Relaxed structures: Fm-3m BaTe(100) on R-3m RbTmO2(10-14)

6 cells of BaTe(100) on 6 of RbTmO2(10-14), with [011] along [1-210]; the film is strained by +2.8% and +1.6% in the plane and −0.4% along its normal. The learned potential PET-MAD placed the film on the substrate, for up to three pairs of terminations. DFT then relaxed up to 6 Å on each side of the interface, with the rest of the substrate held and the rest of the film rigid, and the same atoms of each slab alone.

The interface (36 Ba, 96 O, 48 Rb, 36 Te and 48 Tm atoms), relaxed in r2SCAN+rVV10:
264
Lattice="10.2098 0 0 0 15.1234 0 0 0 53.76" pbc="T T F"
Rb 1.709 4.292 7.23
Rb 5.112 4.292 7.23
Rb 8.515 4.292 7.23
Rb 1.709 11.854 7.23
Rb 5.112 11.854 7.23
Rb 8.515 11.854 7.23
O 3.4 6.624 7.545
O 6.804 6.624 7.545
O 10.207 6.624 7.545
O 3.4 14.185 7.545
O 6.804 14.185 7.545
O 10.207 14.185 7.545
Tm 1.7 0.461 7.82
Tm 5.104 0.461 7.82
Tm 8.507 0.461 7.82
Tm 1.7 8.023 7.82
Tm 5.104 8.023 7.82
Tm 8.507 8.023 7.82
O 3.402 2.032 7.928
O 6.805 2.032 7.928
O 10.208 2.032 7.928
O 3.402 9.594 7.928
O 6.805 9.594 7.928
O 10.208 9.594 7.928
O 1.701 0.632 10.005
O 5.104 0.632 10.005
O 8.508 0.632 10.005
O 1.701 8.194 10.005
O 5.104 8.194 10.005
O 8.508 8.194 10.005
Tm -0.001 2.183 10.212
Tm 3.403 2.183 10.212
Tm 6.806 2.183 10.212
Rb 0.003 5.848 10.213
Rb 3.406 5.848 10.213
Rb 6.809 5.848 10.213
Tm -0.001 9.745 10.212
Tm 3.403 9.745 10.212
Tm 6.806 9.745 10.212
Rb 0.003 13.409 10.213
Rb 3.406 13.409 10.213
Rb 6.809 13.409 10.213
O 1.701 3.636 10.501
O 5.104 3.636 10.501
O 8.507 3.636 10.501
O 1.701 11.197 10.501
O 5.104 11.197 10.501
O 8.507 11.197 10.501
O 0 2.214 12.566
O 3.403 2.214 12.566
O 6.807 2.214 12.566
O 0 9.775 12.566
O 3.403 9.775 12.566
O 6.807 9.775 12.566
Tm 1.702 3.684 12.822
Tm 5.105 3.684 12.822
Tm 8.508 3.684 12.822
Rb 1.702 7.465 12.822
Rb 5.105 7.465 12.822
Rb 8.508 7.465 12.822
Tm 1.702 11.246 12.822
Tm 5.105 11.246 12.822
Tm 8.508 11.246 12.822
Rb 1.702 15.027 12.822
Rb 5.105 15.027 12.822
Rb 8.508 15.027 12.822
O 0 5.154 13.078
O 3.403 5.154 13.078
O 6.806 5.154 13.078
O 0 12.716 13.078
O 3.403 12.716 13.078
O 6.806 12.716 13.078
O 1.702 3.745 15.085
O 5.105 3.745 15.085
O 8.508 3.745 15.085
O 1.702 11.307 15.085
O 5.105 11.307 15.085
O 8.508 11.307 15.085
Rb 0 1.435 15.34
Rb 3.403 1.435 15.34
Rb 6.806 1.435 15.34
Tm 0 5.216 15.34
Tm 3.403 5.216 15.34
Tm 6.806 5.216 15.34
Rb 0 8.997 15.34
Rb 3.403 8.997 15.34
Rb 6.806 8.997 15.34
Tm 0 12.777 15.34
Tm 3.403 12.777 15.34
Tm 6.806 12.777 15.34
O 1.702 6.686 15.596
O 5.105 6.686 15.596
O 8.508 6.686 15.596
O 1.702 14.248 15.596
O 5.105 14.248 15.596
O 8.508 14.248 15.596
O 0 5.277 17.603
O 3.403 5.277 17.603
O 6.807 5.277 17.603
O 0 12.839 17.603
O 3.403 12.839 17.603
O 6.807 12.839 17.603
Rb 1.702 2.967 17.858
Rb 5.105 2.967 17.858
Rb 8.508 2.967 17.858
Tm 1.702 6.747 17.858
Tm 5.105 6.747 17.858
Tm 8.508 6.747 17.858
Rb 1.702 10.528 17.858
Rb 5.105 10.528 17.858
Rb 8.508 10.528 17.858
Tm 1.702 14.309 17.858
Tm 5.105 14.309 17.858
Tm 8.508 14.309 17.858
O 0 0.656 18.114
O 3.403 0.656 18.114
O 6.806 0.656 18.114
O 0 8.218 18.114
O 3.403 8.218 18.114
O 6.806 8.218 18.114
O 1.702 6.809 20.121
O 5.105 6.809 20.121
O 8.508 6.809 20.121
O 1.702 14.371 20.121
O 5.105 14.371 20.121
O 8.508 14.371 20.121
Tm 0 0.717 20.376
Tm 3.403 0.717 20.376
Tm 6.806 0.717 20.376
Rb 0 4.498 20.376
Rb 3.403 4.498 20.376
Rb 6.806 4.498 20.376
Tm 0 8.279 20.376
Tm 3.403 8.279 20.376
Tm 6.806 8.279 20.376
Rb 0 12.06 20.376
Rb 3.403 12.06 20.376
Rb 6.806 12.06 20.376
O 1.702 2.188 20.632
O 5.105 2.188 20.632
O 8.508 2.188 20.632
O 1.702 9.749 20.632
O 5.105 9.749 20.632
O 8.508 9.749 20.632
O -0.001 8.359 22.631
O 3.404 8.359 22.631
O 6.806 8.362 22.624
O 3.409 0.765 22.655
O 6.807 0.759 22.662
O 10.204 0.765 22.656
Rb 1.702 6.094 22.793
Tm 1.702 2.206 22.886
Tm 5.109 2.217 22.913
Tm 8.504 2.218 22.913
Rb 5.121 6.111 22.901
Rb 8.493 6.111 22.902
Tm 1.701 9.771 22.853
Tm 5.119 9.774 22.916
Tm 8.494 9.774 22.917
Rb 1.702 13.631 22.932
Rb 5.097 13.635 23.019
Rb 8.516 13.635 23.022
O 3.419 3.703 23.076
O 10.194 3.703 23.077
O 6.807 3.699 23.162
O 3.429 11.294 23.159
O 10.184 11.294 23.161
O 6.806 11.31 23.318
O 1.702 9.829 25.048
O 1.702 2.388 25.111
O 5.087 9.808 25.123
O 8.525 9.808 25.125
O 5.08 2.367 25.188
O 8.532 2.367 25.189
Tm 0.026 3.928 25.19
Tm 3.378 3.928 25.188
Tm 6.806 3.904 25.31
O 1.702 5.289 25.281
Tm 0.055 11.273 25.295
Tm 3.348 11.273 25.292
O 5.087 5.255 25.471
O 8.527 5.254 25.474
Tm 6.806 11.183 25.506
O 1.702 12.686 25.529
Rb 6.806 0.126 25.648
Rb 0.044 0.141 25.726
Rb 3.36 0.143 25.729
Rb 0.055 7.61 25.655
Rb 3.349 7.611 25.654
Rb 6.805 7.542 25.872
O 5.031 12.528 26.116
O 8.579 12.528 26.117
Ba 4.377 12.669 28.57
Ba 9.221 12.669 28.573
Te 1.692 10 28.733
Te 6.797 9.984 28.847
Te 1.692 0.16 28.974
Te 1.692 5.086 28.956
Te 6.796 5.083 29.018
Te 6.796 0.179 29.065
Ba 4.261 2.62 29.088
Ba 9.331 2.621 29.086
Ba 4.237 7.545 29.228
Ba 9.356 7.544 29.227
Ba 1.691 10.212 32.367
Ba 6.796 10.196 32.413
Te 4.254 12.636 32.394
Te 9.338 12.637 32.395
Ba 1.691 15.112 32.418
Te 4.242 2.567 32.491
Te 9.35 2.567 32.491
Ba 1.691 5.055 32.488
Ba 6.796 5.058 32.502
Te 4.237 7.616 32.528
Te 9.354 7.616 32.528
Ba 6.796 15.12 32.476
Te 1.691 0.045 35.955
Te 6.796 0.045 35.955
Ba 4.243 2.565 35.955
Ba 9.348 2.565 35.955
Te 1.691 5.086 35.955
Te 6.796 5.086 35.955
Ba 4.243 7.606 35.955
Ba 9.348 7.606 35.955
Te 1.691 10.127 35.955
Te 6.796 10.127 35.955
Ba 4.243 12.648 35.955
Ba 9.348 12.648 35.955
Ba 1.691 0.045 39.452
Ba 6.796 0.045 39.452
Te 4.243 2.565 39.452
Te 9.348 2.565 39.452
Ba 1.691 5.086 39.452
Ba 6.796 5.086 39.452
Te 4.243 7.606 39.452
Te 9.348 7.606 39.452
Ba 1.691 10.127 39.452
Ba 6.796 10.127 39.452
Te 4.243 12.648 39.452
Te 9.348 12.648 39.452
Te 1.692 0.05 42.937
Te 6.797 0.05 42.937
Te 1.692 5.091 42.937
Te 6.797 5.091 42.937
Te 1.692 10.132 42.937
Te 6.797 10.132 42.937
Ba 4.251 2.571 42.958
Ba 9.356 2.571 42.958
Ba 4.251 7.612 42.958
Ba 9.356 7.612 42.958
Ba 4.251 12.654 42.958
Ba 9.356 12.654 42.958
Ba 1.697 0.046 46.336
Ba 6.802 0.046 46.336
Ba 1.697 5.088 46.336
Ba 6.802 5.088 46.336
Ba 1.697 10.129 46.336
Ba 6.802 10.129 46.336
Te 4.248 2.569 46.415
Te 9.353 2.569 46.415
Te 4.248 7.61 46.415
Te 9.353 7.61 46.415
Te 4.248 12.651 46.415
Te 9.353 12.651 46.415

The strained slab of Fm-3m BaTe(100) alone (36 Ba and 36 Te atoms), relaxed in r2SCAN+rVV10:
72
Lattice="10.2098 0 0 0 15.1234 0 0 0 30.72" pbc="T T F"
Te 1.691 0.053 6.646
Te 6.796 0.053 6.646
Te 1.691 5.095 6.646
Te 6.796 5.093 6.647
Te 1.691 10.136 6.645
Te 6.796 10.138 6.645
Ba 4.246 2.571 6.727
Ba 9.348 2.569 6.728
Ba 4.246 7.609 6.728
Ba 9.353 7.61 6.729
Ba 4.247 12.651 6.724
Ba 9.351 12.652 6.724
Ba 1.69 0.049 10.106
Ba 6.795 0.049 10.107
Te 4.24 2.573 10.128
Te 9.344 2.573 10.129
Ba 1.69 5.091 10.108
Ba 6.793 5.09 10.108
Te 4.24 7.614 10.128
Te 9.345 7.614 10.128
Ba 1.689 10.135 10.107
Ba 6.795 10.134 10.106
Te 4.24 12.656 10.128
Te 9.345 12.655 10.128
Te 1.686 0.048 13.615
Te 6.791 0.048 13.615
Ba 4.239 2.568 13.615
Ba 9.343 2.568 13.615
Te 1.686 5.089 13.615
Te 6.791 5.089 13.615
Ba 4.239 7.609 13.615
Ba 9.343 7.609 13.615
Te 1.686 10.13 13.615
Te 6.791 10.13 13.615
Ba 4.239 12.65 13.615
Ba 9.343 12.65 13.615
Ba 1.686 0.048 17.112
Ba 6.791 0.048 17.112
Te 4.239 2.568 17.112
Te 9.343 2.568 17.112
Ba 1.686 5.089 17.112
Ba 6.791 5.089 17.112
Te 4.239 7.609 17.112
Te 9.343 7.609 17.112
Ba 1.686 10.13 17.112
Ba 6.791 10.13 17.112
Te 4.239 12.65 17.112
Te 9.343 12.65 17.112
Te 1.688 0.053 20.596
Te 6.792 0.053 20.596
Ba 4.246 2.574 20.618
Ba 9.351 2.574 20.618
Te 1.688 5.094 20.596
Te 6.792 5.094 20.596
Ba 4.246 7.615 20.618
Ba 9.351 7.615 20.618
Te 1.688 10.135 20.596
Te 6.792 10.135 20.596
Ba 4.246 12.656 20.618
Ba 9.351 12.656 20.618
Ba 1.692 0.049 23.996
Ba 6.797 0.049 23.996
Ba 1.692 5.09 23.996
Ba 6.797 5.09 23.996
Ba 1.692 10.132 23.996
Ba 6.797 10.132 23.996
Te 4.243 2.572 24.075
Te 9.348 2.572 24.075
Te 4.243 7.613 24.075
Te 9.348 7.613 24.075
Te 4.243 12.654 24.075
Te 9.348 12.654 24.075
